Relaxed structures from a DFT study of a Si vacancy near the interface of SiO2 on 4H-SiC(11-20)

They can include metastable forms and reference structures, such as a clean host or a free molecule. Learned potentials proposed many of the starting structures, and made any amorphous part.

A periodic cell (C80H4O57Si105, charge -4), relaxed in r2SCAN:
246
Lattice="10.6618 0 0 0 10.0772 0 0.455 0.5969 26.1351" pbc="T T T"
Si 6.785 9.274 0.349
C 8.104 2.285 0.475
Si 2.765 0.154 0.639
C 2.813 2.076 0.598
C 4.719 7.098 0.694
C 6.308 7.435 0.678
Si 0.996 2.608 0.797
Si 6.37 2.678 0.778
C 0.903 4.504 0.791
Si 4.58 5.184 0.755
Si 9.879 5.323 0.825
C 10.07 7.166 0.789
C 1.019 9.512 0.768
C 6.278 4.541 0.862
Si 1.172 7.668 0.892
Si 8.962 2.661 2.063
C 7.153 7.069 2.081
Si 10.684 0.122 2.245
Si 5.532 0.158 2.204
Si 3.705 2.653 2.202
Si 9.003 7.768 2.244
C 3.695 9.612 2.189
C 0.089 2.02 2.267
C 5.466 2.031 2.282
C 3.662 4.541 2.253
C 9 4.588 2.298
Si 1.892 5.149 2.297
Si 7.217 5.187 2.31
Si 3.755 7.714 2.263
C 9.002 9.556 2.337
C 2.001 7.026 2.365
Si 8.135 0.144 3.744
C 2.783 2.039 3.748
C 8.121 2.052 3.722
Si 6.357 7.714 3.72
Si 2.797 0.143 3.752
Si 0.988 2.647 3.789
Si 6.354 2.657 3.798
C 1.002 4.534 3.825
C 6.333 4.549 3.834
Si 4.566 5.179 3.795
Si 9.887 5.177 3.817
C 4.597 7.078 3.795
C 9.894 7.058 3.796
Si 1.016 7.704 3.82
C 1.032 9.59 3.774
C 6.345 9.59 3.782
Si 0.122 0.135 5.315
Si 5.462 0.144 5.314
C 0.117 2.032 5.336
C 5.452 2.039 5.334
Si 3.675 2.66 5.302
Si 8.998 2.657 5.287
C 9.004 4.545 5.349
C 3.674 4.552 5.329
Si 1.899 5.18 5.344
Si 7.233 5.186 5.34
C 7.245 7.081 5.282
Si 3.684 7.708 5.318
Si 9.019 7.719 5.318
C 3.682 9.595 5.308
C 9.005 9.604 5.341
C 1.907 7.075 5.351
C 4.576 7.081 6.849
Si 6.357 7.712 6.831
Si 2.793 10.224 6.848
C 2.783 2.043 6.85
C 8.113 2.041 6.854
Si 1.003 2.664 6.868
Si 6.338 2.665 6.868
C 1.016 4.552 6.881
C 6.342 4.557 6.88
Si 4.568 5.187 6.86
Si 9.9 5.184 6.867
C 9.903 7.08 6.865
Si 1.017 7.707 6.871
C 1.014 9.594 6.867
C 6.347 9.595 6.855
Si 8.125 10.218 6.859
C 5.447 2.042 8.411
C 10.778 2.047 8.422
Si 3.671 2.664 8.393
Si 9.002 2.671 8.393
C 3.681 4.555 8.403
C 9.018 4.558 8.404
Si 1.907 5.189 8.408
Si 7.244 5.193 8.405
C 1.91 7.081 8.405
C 7.241 7.085 8.378
Si 3.686 7.713 8.388
Si 9.014 7.715 8.393
C 3.682 9.598 8.387
C 9.007 9.6 8.409
Si 5.454 10.225 8.389
Si 10.781 10.232 8.411
C 2.775 2.035 9.928
C 8.108 2.05 9.944
Si 6.332 2.674 9.946
C 6.364 4.558 9.941
Si 4.585 5.185 9.931
Si 9.907 5.196 9.928
C 4.589 7.077 9.907
C 9.918 7.087 9.932
Si 1.035 7.716 9.937
Si 6.361 7.717 9.911
C 1.014 9.603 9.943
C 6.336 9.605 9.942
Si 2.789 10.207 9.928
Si 8.123 10.231 9.937
Si 1.004 2.671 9.964
C 1.022 4.558 9.958
Si 3.666 2.669 11.448
C 7.274 7.087 11.439
Si 3.696 7.707 11.423
C 5.436 2.06 11.502
C 10.765 2.067 11.537
Si 8.994 2.675 11.479
C 3.695 4.551 11.47
C 9.031 4.563 11.472
Si 1.931 5.199 11.486
Si 7.254 5.198 11.459
C 1.922 7.087 11.474
Si 9.037 7.733 11.467
C 3.671 9.587 11.479
C 9.01 9.612 11.468
Si 5.432 10.247 11.501
Si 10.776 10.247 11.472
C 2.729 2.028 12.941
C 4.655 7.035 12.906
C 8.068 2.026 13.014
C 6.375 4.558 13.028
Si 4.596 5.158 13.002
Si 9.95 5.217 12.974
C 9.951 7.1 13.013
Si 1.071 7.738 13.011
Si 6.409 7.735 12.952
C 1.003 9.613 13.02
C 6.325 9.609 13.011
Si 2.788 10.23 13.017
Si 8.091 10.192 13.002
Si 1.011 2.716 13.082
Si 6.312 2.67 13.061
C 1.084 4.613 13.067
Si 8.958 2.72 14.444
Si 3.863 7.681 14.4
Si 3.564 2.589 14.455
C 9.037 4.601 14.491
Si 7.284 5.287 14.497
C 7.265 7.142 14.518
C 2.078 7.2 14.543
Si 9.017 7.697 14.523
C 3.724 9.521 14.512
C 9 9.551 14.498
Si 10.705 10.206 14.517
C 5.341 2.021 14.574
C 10.703 2.023 14.614
C 3.723 4.496 14.599
Si 1.996 5.32 14.595
Si 5.44 10.227 14.568
H 8.515 9.933 15.401
H 2.842 2.113 15.652
O 4.767 7.246 15.742
O 0.965 5.046 15.838
O 6.2 9.46 15.847
O 5.428 2.692 15.94
O 6.439 4.99 15.873
Si 10.018 5.308 15.909
O 9.704 6.917 15.865
O 3.086 9.428 15.883
O 0.579 9.467 15.884
O 8.423 2.349 15.981
O 0.313 2.407 16.04
Si 4.98 4.287 15.987
Si 6.298 7.821 15.964
Si 1.789 8.393 15.965
Si 9.651 2.812 16.953
O 9.602 4.433 17.234
O 4.347 4.681 17.423
O 6.934 7.503 17.448
O 1.636 7.591 17.365
O 9.594 2.09 18.37
Si 1.733 7.841 18.945
Si 7.164 8.159 18.916
Si 4.558 4.341 18.971
O 8.617 8.899 18.997
O 3.31 8.114 19.203
O 5.867 9.113 19.156
O 3.974 2.883 19.271
O 6.133 4.361 19.325
O 0.64 8.98 19.341
O 3.737 10.501 19.654
Si 9.277 2.146 19.947
O 3.768 5.388 19.897
O 1.416 6.54 19.864
Si 4.416 9.08 19.865
Si 9.849 9.239 20.023
Si 3.287 1.819 20.243
O 1.689 2.033 20.235
O 7.732 2.493 20.239
O 7.181 7.132 20.154
O 9.674 0.692 20.488
O 10.158 3.249 20.726
Si 6.857 3.78 20.659
Si 2.484 5.752 20.806
Si 0.979 3.019 21.314
O 7.755 4.939 21.315
O 1.753 4.438 21.368
O 9.813 8.403 21.396
O 4.59 8.681 21.417
Si 7.18 6.416 21.609
O 5.708 3.448 21.722
O 3.683 1.908 21.798
O 3.03 6.648 22.041
O 5.657 6.399 22.159
Si 4.421 7.412 22.416
Si 4.99 2.336 22.636
O 5.974 1.081 22.733
O 8.097 7.104 22.731
O 0.997 2.349 22.782
Si 9.023 8.427 22.819
O 8.072 9.718 22.919
Si 7.226 0.769 23.723
O 8.122 2.098 23.866
O 4.443 7.944 23.921
O 10.071 8.359 24.032
O 4.547 2.917 24.051
O 10.049 3.826 24.076
Si 0.853 3.176 24.184
O 2.249 4.033 24.316
O 7.578 4.595 24.423
Si 8.648 3.33 24.836
O 6.509 10.362 25.082
Si 3.638 3.674 25.161
Si 4.067 8.383 25.435
O 3.89 10.018 25.495
O 0.801 2.448 25.616
O 4.299 5.115 25.551
Si 7.709 5.745 25.59
O 7.293 7.348 25.589
Si 10.108 8.94 25.568
O 0.724 9.99 25.614
O 9.334 5.726 25.698
O 2.573 7.77 25.748
H 5.978 2.835 25.79
O 8.731 9.736 25.783
H 1.878 5.505 26.055

A periodic cell (C80H4O57Si105), relaxed in r2SCAN:
246
Lattice="10.6618 0 0 0 10.0772 0 0.455 0.5969 26.1351" pbc="T T T"
C 8.078 2.226 0.492
Si 2.74 0.214 0.575
C 2.755 2.134 0.591
Si 7.907 0.371 0.709
Si 4.516 5.225 0.742
C 4.664 7.109 0.69
C 9.944 7.267 0.691
C 0.962 9.587 0.702
Si 0.959 2.709 0.774
Si 6.258 2.749 0.774
C 0.853 4.604 0.764
Si 9.823 5.392 0.787
C 6.192 7.388 0.772
Si 1.108 7.739 0.818
O 6.325 0.058 0.903
C 6.244 4.584 0.85
C 7.043 7.12 2.041
Si 8.958 2.788 2.138
C 8.899 9.714 2.108
Si 0.039 0.222 2.199
Si 5.376 0.275 2.243
Si 3.617 2.733 2.204
C 3.589 4.601 2.245
Si 3.692 7.758 2.212
Si 8.866 7.814 2.163
C 3.624 9.668 2.155
C 0.051 2.103 2.251
C 5.37 2.132 2.295
C 8.949 4.661 2.269
Si 1.834 5.231 2.271
Si 7.152 5.247 2.313
C 1.914 7.106 2.308
Si 2.73 0.203 3.724
Si 8.039 0.23 3.719
C 2.716 2.094 3.74
C 8.057 2.126 3.704
C 9.803 7.163 3.714
Si 6.291 7.766 3.688
C 0.942 9.651 3.733
C 6.268 9.658 3.732
Si 0.942 2.726 3.786
Si 6.269 2.739 3.798
C 0.938 4.612 3.799
C 6.263 4.606 3.828
Si 4.497 5.239 3.78
Si 9.827 5.26 3.79
C 4.523 7.138 3.763
Si 0.945 7.763 3.77
Si 5.389 0.195 5.286
Si 10.725 0.204 5.287
C 5.391 2.086 5.322
C 10.72 2.095 5.313
Si 3.615 2.715 5.289
Si 8.946 2.727 5.277
C 3.61 4.606 5.314
C 8.946 4.615 5.317
Si 1.837 5.239 5.322
Si 7.169 5.247 5.322
C 1.833 7.135 5.305
C 7.177 7.139 5.252
Si 3.618 7.756 5.285
Si 8.942 7.769 5.269
C 3.61 9.643 5.275
C 8.944 9.66 5.256
Si 2.73 0.192 6.823
Si 8.062 0.199 6.814
C 2.728 2.087 6.83
C 8.061 2.092 6.823
Si 6.283 2.713 6.85
Si 4.512 5.231 6.845
Si 9.842 5.237 6.844
C 4.514 7.126 6.819
C 9.841 7.134 6.815
Si 0.956 7.754 6.839
Si 6.291 7.752 6.805
C 0.951 9.642 6.829
C 6.286 9.638 6.822
Si 0.952 2.714 6.852
C 0.955 4.602 6.858
C 6.288 4.603 6.858
C 7.188 7.121 8.348
C 5.4 2.08 8.389
C 10.729 2.084 8.395
Si 3.622 2.703 8.37
Si 8.954 2.709 8.371
C 3.63 4.592 8.386
C 8.962 4.597 8.379
Si 1.855 5.226 8.39
Si 7.185 5.226 8.383
C 1.857 7.122 8.371
Si 3.634 7.742 8.357
Si 8.962 7.748 8.358
C 3.625 9.631 8.362
C 8.954 9.637 8.356
Si 5.402 10.262 8.367
Si 10.731 10.267 8.375
C 2.735 2.069 9.902
C 8.067 2.076 9.912
Si 0.961 2.7 9.94
Si 6.291 2.697 9.93
C 0.976 4.588 9.935
C 6.306 4.586 9.927
Si 4.53 5.213 9.923
Si 9.863 5.22 9.909
C 4.536 7.108 9.884
C 9.867 7.116 9.896
Si 0.978 7.74 9.91
Si 6.312 7.737 9.891
C 0.959 9.632 9.917
C 6.293 9.626 9.905
Si 2.738 10.252 9.906
Si 8.07 10.257 9.901
Si 3.621 2.683 11.434
Si 8.957 2.695 11.45
C 8.988 4.583 11.447
C 1.881 7.107 11.44
C 7.233 7.106 11.42
Si 3.656 7.714 11.417
Si 9.003 7.738 11.44
C 3.631 9.605 11.444
C 8.961 9.625 11.439
Si 5.396 10.253 11.446
C 5.397 2.068 11.475
C 10.728 2.084 11.505
C 3.65 4.565 11.469
Si 1.883 5.212 11.471
Si 7.209 5.21 11.455
Si 10.736 10.261 11.466
C 2.697 2.034 12.92
C 4.609 7.029 12.889
Si 6.343 7.732 12.935
C 8.041 2.043 12.981
Si 6.288 2.681 13.028
C 1.043 4.617 13.05
C 6.336 4.564 13.016
Si 4.557 5.152 13.02
Si 9.91 5.228 12.962
C 9.912 7.111 12.987
Si 1.033 7.739 12.994
C 0.958 9.616 13.004
C 6.266 9.622 12.976
Si 2.726 10.23 12.982
Si 8.044 10.223 12.976
Si 0.978 2.72 13.056
Si 3.532 2.581 14.449
Si 8.934 2.721 14.425
Si 3.827 7.67 14.389
C 8.999 4.601 14.47
Si 7.247 5.288 14.49
C 7.224 7.147 14.481
C 2.042 7.194 14.508
Si 8.982 7.693 14.515
C 3.688 9.512 14.466
C 8.949 9.549 14.461
Si 10.662 10.199 14.516
C 5.323 2.02 14.556
C 10.68 2.022 14.578
C 3.696 4.484 14.641
Si 1.956 5.315 14.606
Si 5.416 10.205 14.569
H 8.452 9.925 15.364
H 2.845 2.051 15.643
O 4.729 7.251 15.732
O 0.919 5.051 15.831
O 9.66 6.913 15.845
O 6.166 9.448 15.831
O 3.022 9.474 15.79
O 8.402 2.329 15.944
O 5.471 2.648 15.874
O 6.411 4.989 15.865
Si 9.972 5.301 15.91
Si 1.765 8.382 15.936
O 0.523 9.426 15.868
O 0.295 2.427 15.983
Si 4.989 4.228 16.044
Si 6.272 7.8 15.956
Si 9.634 2.791 16.922
O 9.555 4.407 17.216
O 1.746 7.521 17.295
O 6.968 7.438 17.389
O 4.496 4.434 17.565
O 9.623 2.005 18.297
Si 1.908 7.705 18.885
Si 7.281 8.011 18.883
O 8.765 8.689 18.941
Si 4.717 4.181 19.14
O 3.489 7.976 19.114
O 6.044 9.018 19.165
O 0.822 8.846 19.275
O 4.116 2.787 19.622
O 6.271 4.149 19.561
O 3.905 10.369 19.604
O 1.584 6.399 19.798
Si 4.57 8.942 19.819
Si 9.471 2.011 19.895
Si 10.022 9.084 19.91
O 3.963 5.334 19.962
O 7.242 6.934 20.09
O 9.871 0.537 20.367
O 7.978 2.356 20.362
Si 3.573 1.563 20.484
O 1.981 1.743 20.589
O 10.432 3.102 20.585
Si 2.626 5.655 20.805
Si 7.058 3.574 20.86
O 9.978 8.244 21.297
Si 1.166 2.898 21.351
O 1.944 4.311 21.369
O 4.721 8.558 21.381
O 7.851 4.837 21.476
Si 7.213 6.315 21.59
O 4.193 1.351 21.97
O 6.121 3.006 22.034
O 3.086 6.591 22.051
O 5.712 6.291 22.206
Si 4.485 7.337 22.419
O 8.083 7.163 22.663
Si 9.136 8.368 22.65
O 8.363 9.801 22.742
O 0.981 2.361 22.869
Si 5.276 2.01 22.968
O 6.259 0.907 23.705
Si 7.856 0.737 23.864
O 8.487 2.198 23.87
O 4.469 7.94 23.913
O 10.072 8.331 23.967
O 4.497 2.832 24.092
O 10.135 4.095 24.051
Si 0.869 3.3 24.17
O 2.269 4.109 24.321
O 7.539 4.633 24.432
Si 8.758 3.556 24.777
Si 3.636 3.69 25.144
O 8.618 10.133 25.341
Si 4.059 8.42 25.404
Si 10.062 9.006 25.42
O 4.32 5.112 25.525
O 3.94 10.077 25.469
O 0.699 2.586 25.612
Si 7.611 5.855 25.568
O 7.288 7.477 25.627
O 0.564 10.149 25.605
H 5.979 2.856 25.744
O 9.239 5.668 25.72
O 2.51 7.878 25.675
H 1.837 5.59 26.024

A periodic cell (C80H4O57Si105, charge -1, net moment 1 μB), relaxed in r2SCAN:
246
Lattice="10.6618 0 0 0 10.0772 0 0.455 0.5969 26.1351" pbc="T T T"
C 8.152 2.383 0.505
Si 2.752 0.169 0.644
C 2.828 2.085 0.586
Si 4.602 5.24 0.739
Si 1.016 2.628 0.78
Si 6.346 2.683 0.754
C 0.914 4.513 0.781
C 6.32 4.592 0.766
Si 9.891 5.326 0.801
C 4.648 7.19 0.785
C 10.079 7.158 0.781
C 1.011 9.523 0.775
Si 1.17 7.674 0.926
C 6.063 7.954 1.17
Si 9.008 2.704 2.139
Si 10.696 0.157 2.249
C 5.494 1.921 2.224
Si 3.722 2.632 2.18
C 3.692 4.543 2.239
C 7.108 7.201 2.178
Si 8.976 7.835 2.212
C 3.616 9.601 2.232
Si 5.455 9.998 2.248
C 0.114 2.054 2.27
C 8.984 4.635 2.282
Si 1.897 5.146 2.294
Si 7.197 5.267 2.258
Si 3.671 7.712 2.315
C 9.006 9.634 2.308
C 1.956 7.018 2.409
Si 8.126 0.167 3.738
C 2.793 2.055 3.747
C 8.129 2.072 3.735
Si 2.77 0.162 3.78
Si 6.354 2.641 3.764
Si 1.001 2.67 3.796
C 0.997 4.552 3.826
C 6.328 4.558 3.789
Si 4.559 5.19 3.794
Si 9.88 5.215 3.809
C 4.581 7.091 3.824
C 9.857 7.1 3.789
Si 0.982 7.719 3.84
Si 6.352 7.718 3.828
C 1.01 9.607 3.796
C 6.341 9.585 3.831
Si 0.105 0.153 5.325
Si 5.446 0.16 5.329
C 0.117 2.049 5.339
C 5.452 2.054 5.323
Si 3.673 2.676 5.299
Si 9.002 2.677 5.295
C 3.667 4.565 5.332
C 9.001 4.564 5.343
Si 1.889 5.197 5.344
Si 7.225 5.184 5.329
C 7.235 7.076 5.347
Si 3.666 7.719 5.337
Si 8.999 7.732 5.326
C 3.669 9.608 5.327
C 8.986 9.619 5.346
C 1.887 7.092 5.368
C 2.781 2.056 6.85
Si 2.777 0.161 6.856
Si 8.111 0.163 6.863
C 8.111 2.059 6.856
Si 1.001 2.679 6.869
Si 6.335 2.679 6.86
C 1.004 4.567 6.886
C 6.335 4.566 6.874
Si 4.561 5.199 6.862
Si 9.89 5.203 6.866
C 4.562 7.093 6.869
C 9.893 7.098 6.874
Si 1.004 7.722 6.885
Si 6.339 7.719 6.864
C 1.001 9.61 6.879
C 6.333 9.608 6.876
C 5.444 2.059 8.41
C 10.773 2.062 8.424
Si 3.666 2.681 8.385
Si 8.997 2.685 8.394
C 3.674 4.569 8.406
C 9.005 4.574 8.407
Si 1.898 5.202 8.412
Si 7.23 5.203 8.401
C 1.902 7.098 8.42
C 7.233 7.098 8.404
Si 3.677 7.721 8.394
Si 9.008 7.726 8.4
C 3.667 9.609 8.403
C 8.997 9.614 8.414
Si 5.445 10.24 8.401
Si 10.773 10.244 8.409
C 2.773 2.057 9.923
C 8.105 2.064 9.943
Si 6.33 2.686 9.947
C 6.346 4.574 9.948
Si 4.57 5.202 9.935
Si 9.902 5.208 9.932
C 4.577 7.096 9.921
C 9.908 7.102 9.94
Si 1.017 7.728 9.946
Si 6.352 7.726 9.93
C 6.332 9.616 9.946
Si 2.776 10.241 9.933
Si 8.109 10.245 9.939
Si 0.999 2.688 9.962
C 1.015 4.575 9.96
C 0.998 9.62 9.957
Si 3.654 2.682 11.448
Si 3.692 7.715 11.443
C 5.43 2.069 11.499
C 10.759 2.082 11.534
Si 8.989 2.693 11.474
C 3.684 4.564 11.477
C 9.022 4.581 11.472
Si 1.917 5.211 11.489
Si 7.245 5.209 11.473
C 1.918 7.105 11.477
C 7.27 7.106 11.46
Si 9.04 7.737 11.473
C 3.666 9.605 11.475
C 8.995 9.624 11.48
Si 5.431 10.254 11.472
Si 10.77 10.259 11.495
C 2.722 2.04 12.935
C 4.643 7.04 12.916
C 8.071 2.053 13.011
Si 6.318 2.695 13.05
C 6.368 4.577 13.034
Si 4.587 5.164 13.014
Si 9.94 5.236 12.981
C 9.946 7.119 13.021
Si 1.065 7.748 13.024
Si 6.377 7.745 12.965
C 0.988 9.625 13.036
C 6.297 9.636 13.006
Si 2.755 10.237 13.003
Si 8.076 10.232 13.007
Si 1.005 2.728 13.082
C 1.07 4.625 13.067
Si 3.856 7.688 14.41
Si 3.555 2.603 14.455
Si 8.96 2.739 14.453
C 9.028 4.62 14.492
Si 7.279 5.311 14.507
C 2.073 7.212 14.54
C 7.256 7.172 14.515
Si 9.015 7.711 14.542
C 3.716 9.531 14.487
C 8.98 9.566 14.493
Si 10.691 10.218 14.542
C 10.704 2.039 14.614
C 5.342 2.051 14.579
C 3.714 4.507 14.601
Si 1.983 5.333 14.612
Si 5.439 10.236 14.588
H 8.487 9.938 15.398
H 2.858 2.098 15.653
O 0.952 5.063 15.843
O 4.759 7.283 15.753
O 3.05 9.498 15.81
O 6.191 9.491 15.849
O 5.461 2.708 15.893
O 6.43 5.021 15.874
Si 10.006 5.325 15.926
O 9.696 6.935 15.87
O 0.553 9.452 15.895
O 0.306 2.439 16.027
O 8.417 2.359 15.972
Si 4.981 4.301 15.994
Si 6.295 7.845 15.982
Si 1.793 8.407 15.965
Si 9.641 2.826 16.958
O 9.579 4.447 17.233
O 1.757 7.575 17.338
O 4.352 4.652 17.427
O 6.965 7.549 17.433
O 9.594 2.096 18.359
Si 1.876 7.849 18.922
Si 7.245 8.192 18.908
Si 4.616 4.297 18.972
O 8.728 8.872 18.956
O 3.465 8.079 19.162
O 0.789 9.027 19.22
O 5.976 9.175 19.183
O 4.084 2.817 19.252
O 6.202 4.328 19.276
O 3.755 10.455 19.689
Si 9.323 2.131 19.948
O 3.829 5.324 19.912
O 1.528 6.576 19.866
Si 4.516 9.074 19.88
Si 10.003 9.245 19.923
O 7.219 7.119 20.099
Si 3.355 1.799 20.245
O 1.767 2.066 20.213
O 7.777 2.455 20.275
O 9.774 0.676 20.432
Si 6.91 3.77 20.628
O 10.206 3.234 20.721
Si 2.559 5.746 20.814
Si 1.037 3.029 21.292
O 7.821 4.925 21.263
O 10.079 8.387 21.28
O 1.772 4.464 21.383
O 4.68 8.673 21.436
Si 7.29 6.418 21.555
O 5.751 3.504 21.707
O 3.759 1.909 21.801
O 3.153 6.611 22.048
O 5.817 6.46 22.235
Si 4.516 7.407 22.441
Si 5.064 2.371 22.617
O 8.35 7.066 22.563
O 6.106 1.15 22.67
Si 9.257 8.39 22.665
O 8.284 9.69 22.733
O 1.07 2.329 22.756
Si 7.314 0.597 23.58
O 10.276 8.313 23.918
O 10.071 3.747 24.02
O 4.431 7.924 23.96
O 8.189 1.86 24.08
O 4.614 2.929 24.053
Si 0.904 3.143 24.151
O 2.279 4.026 24.311
O 7.622 4.45 24.37
O 6.52 9.785 24.693
Si 8.706 3.241 24.775
O 7.327 7.23 25.007
Si 3.674 3.69 25.137
Si 7.742 5.708 25.414
Si 4.04 8.418 25.448
Si 10.234 8.846 25.463
O 3.913 10.057 25.511
O 0.807 2.461 25.612
O 4.314 5.143 25.552
O 8.744 9.428 25.649
O 0.713 10.018 25.627
H 6.066 2.773 25.723
O 9.35 5.695 25.666
Si 7.283 8.739 25.671
O 2.554 7.796 25.77
H 1.889 5.519 26.046

A periodic cell (C80H4O57Si105, charge -4), relaxed in r2SCAN:
246
Lattice="10.6618 0 0 0 10.0772 0 0.455 0.5969 26.1351" pbc="T T T"
C 8.176 2.167 0.536
Si 2.793 0.182 0.611
C 2.848 2.119 0.592
Si 4.618 5.323 0.647
C 4.387 7.084 0.606
C 6.407 4.717 0.691
C 6.361 9.876 0.677
Si 8.092 0.255 0.752
Si 1.062 2.7 0.808
Si 6.378 2.802 0.757
C 0.978 4.587 0.794
Si 9.943 5.384 0.785
C 10.045 7.244 0.81
C 1.06 9.565 0.778
Si 1.161 7.71 0.901
Si 5.434 0.222 2.146
Si 9.053 2.803 2.124
Si 0.129 0.227 2.245
Si 3.737 2.754 2.181
C 3.729 4.618 2.217
Si 7.276 5.369 2.235
Si 3.778 7.746 2.159
C 3.664 9.674 2.19
C 0.15 2.115 2.29
C 5.481 2.147 2.281
C 9.052 4.672 2.267
Si 1.964 5.246 2.278
Si 9.017 7.813 2.27
C 9.029 9.721 2.258
C 1.994 7.108 2.394
C 7.378 7.144 2.372
Si 2.813 0.224 3.727
C 2.815 2.123 3.746
C 8.15 2.159 3.727
Si 4.613 5.274 3.74
Si 6.411 7.797 3.706
C 6.358 9.701 3.74
Si 8.123 0.262 3.753
Si 1.04 2.751 3.796
Si 6.366 2.779 3.771
C 1.043 4.63 3.82
C 6.376 4.649 3.782
Si 9.926 5.296 3.787
C 4.628 7.167 3.764
C 9.965 7.188 3.832
Si 1.059 7.782 3.831
C 1.042 9.675 3.791
Si 0.141 0.232 5.305
Si 5.484 0.236 5.272
C 0.141 2.127 5.338
C 5.479 2.131 5.327
Si 3.707 2.754 5.276
Si 9.027 2.767 5.276
C 3.71 4.642 5.311
C 9.033 4.652 5.331
Si 1.938 5.274 5.324
Si 7.255 5.302 5.291
Si 3.73 7.787 5.279
Si 9.027 7.796 5.312
C 3.706 9.679 5.296
C 9.024 9.693 5.315
C 1.955 7.166 5.37
C 7.254 7.188 5.351
Si 2.814 0.23 6.821
Si 8.136 0.237 6.833
C 2.807 2.128 6.838
C 8.137 2.134 6.844
Si 6.36 2.758 6.841
Si 4.596 5.274 6.834
Si 9.921 5.277 6.847
Si 6.375 7.796 6.846
C 6.361 9.685 6.849
Si 1.029 2.753 6.854
C 1.038 4.641 6.876
C 6.37 4.645 6.86
C 4.6 7.168 6.853
C 9.928 7.172 6.875
Si 1.044 7.79 6.862
C 1.034 9.68 6.864
Si 5.47 0.234 8.37
Si 10.801 0.234 8.387
C 5.467 2.129 8.4
C 10.796 2.128 8.414
Si 3.691 2.749 8.366
Si 9.021 2.754 8.375
C 3.701 4.638 8.393
C 9.032 4.641 8.398
Si 1.927 5.27 8.394
Si 7.257 5.275 8.382
C 1.93 7.165 8.415
C 7.262 7.169 8.405
Si 3.707 7.787 8.367
Si 9.034 7.792 8.388
C 3.695 9.676 8.384
C 9.024 9.682 8.393
Si 8.13 0.229 9.916
C 2.792 2.116 9.91
C 8.125 2.126 9.933
Si 1.019 2.748 9.945
Si 6.347 2.749 9.93
C 6.37 4.636 9.938
Si 4.593 5.26 9.919
Si 9.92 5.269 9.919
C 4.599 7.156 9.911
C 9.931 7.163 9.938
Si 1.042 7.788 9.933
Si 6.375 7.789 9.915
C 1.022 9.68 9.942
C 6.351 9.679 9.931
Si 2.8 10.298 9.912
C 1.036 4.636 9.951
Si 3.673 2.737 11.43
Si 3.708 7.769 11.428
C 5.448 2.123 11.488
C 10.775 2.135 11.52
Si 9.006 2.747 11.465
C 3.7 4.619 11.466
C 9.039 4.635 11.466
Si 1.933 5.266 11.479
Si 7.261 5.265 11.459
C 1.933 7.16 11.475
C 7.283 7.159 11.453
Si 9.052 7.793 11.462
C 3.68 9.658 11.467
C 9.011 9.679 11.464
Si 5.446 10.308 11.46
Si 10.786 10.314 11.472
C 2.734 2.087 12.918
C 4.651 7.091 12.91
C 8.085 2.099 13.008
Si 6.329 2.739 13.037
C 6.377 4.622 13.026
Si 4.595 5.213 13.005
Si 9.947 5.281 12.976
C 9.955 7.165 13.016
Si 1.075 7.796 13.018
Si 6.391 7.791 12.951
C 0.999 9.672 13.019
C 6.311 9.679 12.996
Si 2.768 10.285 12.996
Si 8.088 10.275 12.993
Si 1.016 2.778 13.065
C 1.082 4.675 13.059
Si 3.569 2.643 14.434
Si 3.853 7.733 14.403
Si 8.973 2.782 14.454
C 9.029 4.662 14.492
Si 7.274 5.347 14.506
C 7.26 7.206 14.501
C 2.073 7.256 14.548
Si 9.018 7.75 14.531
C 3.714 9.573 14.497
C 8.991 9.607 14.482
Si 10.702 10.265 14.519
C 5.354 2.082 14.557
C 10.719 2.086 14.599
C 3.723 4.544 14.597
Si 1.991 5.375 14.6
Si 5.444 10.271 14.572
H 8.501 9.985 15.386
H 2.878 2.131 15.634
O 4.757 7.312 15.739
O 0.957 5.102 15.831
O 3.064 9.51 15.84
O 6.195 9.516 15.834
O 5.475 2.727 15.882
O 6.412 5.052 15.872
Si 10.011 5.359 15.922
O 9.7 6.97 15.861
O 0.566 9.517 15.876
O 8.456 2.388 15.983
O 0.34 2.476 16.012
Si 4.972 4.311 16.002
Si 6.298 7.869 15.961
Si 1.78 8.445 15.989
Si 9.688 2.846 16.97
O 9.603 4.471 17.23
O 4.294 4.568 17.434
O 6.981 7.509 17.375
O 1.617 7.635 17.363
O 9.704 2.106 18.362
Si 4.483 4.077 18.964
Si 1.697 7.625 18.985
Si 7.071 7.924 18.958
O 5.831 8.965 19.138
O 3.725 2.693 19.219
O 6.053 3.86 19.207
O 3.279 7.895 19.229
O 8.546 8.476 19.301
O 0.554 8.605 19.54
O 3.697 10.301 19.594
O 1.468 6.181 19.695
Si 9.328 1.935 19.933
O 6.715 6.677 19.899
Si 4.384 8.887 19.862
O 3.857 5.152 19.97
O 7.758 2.182 20.151
O 9.703 0.464 20.335
Si 3.216 1.576 20.26
O 1.615 1.734 20.322
Si 9.79 8.935 20.306
Si 6.8 3.395 20.573
O 10.132 3.002 20.841
Si 2.496 5.512 20.773
O 7.581 4.641 21.177
O 1.773 4.192 21.337
Si 0.974 2.784 21.381
Si 6.977 6.121 21.42
O 4.58 8.501 21.404
O 5.728 2.991 21.672
O 3.674 1.607 21.8
O 9.769 8.433 21.784
O 2.946 6.498 21.971
O 5.553 6.189 22.203
O 8.114 6.878 22.165
Si 4.337 7.248 22.42
Si 4.939 2.046 22.711
O 1.095 2.175 22.87
O 5.825 0.789 23.099
Si 8.729 8.014 23.188
O 7.833 9.387 23.216
O 4.261 7.854 23.883
O 8.012 1.867 24.031
O 4.479 2.875 23.994
O 10.036 3.593 23.981
Si 7.129 10.562 24.048
O 10.101 8.177 24.113
Si 0.882 3.079 24.209
O 2.221 4.016 24.33
O 7.666 4.424 24.38
O 7.814 7.186 24.529
Si 8.656 3.174 24.769
Si 3.655 3.684 25.128
Si 7.89 5.788 25.294
Si 3.904 8.353 25.4
O 3.79 10.025 25.435
O 4.366 5.087 25.489
Si 10.249 8.966 25.489
O 6.419 10.254 25.49
O 2.333 7.837 25.632
O 0.857 10.038 25.596
O 9.052 10.062 25.586
O 0.783 2.493 25.703
H 6.061 2.892 25.75
O 9.487 5.559 25.657
H 1.958 5.577 26.056
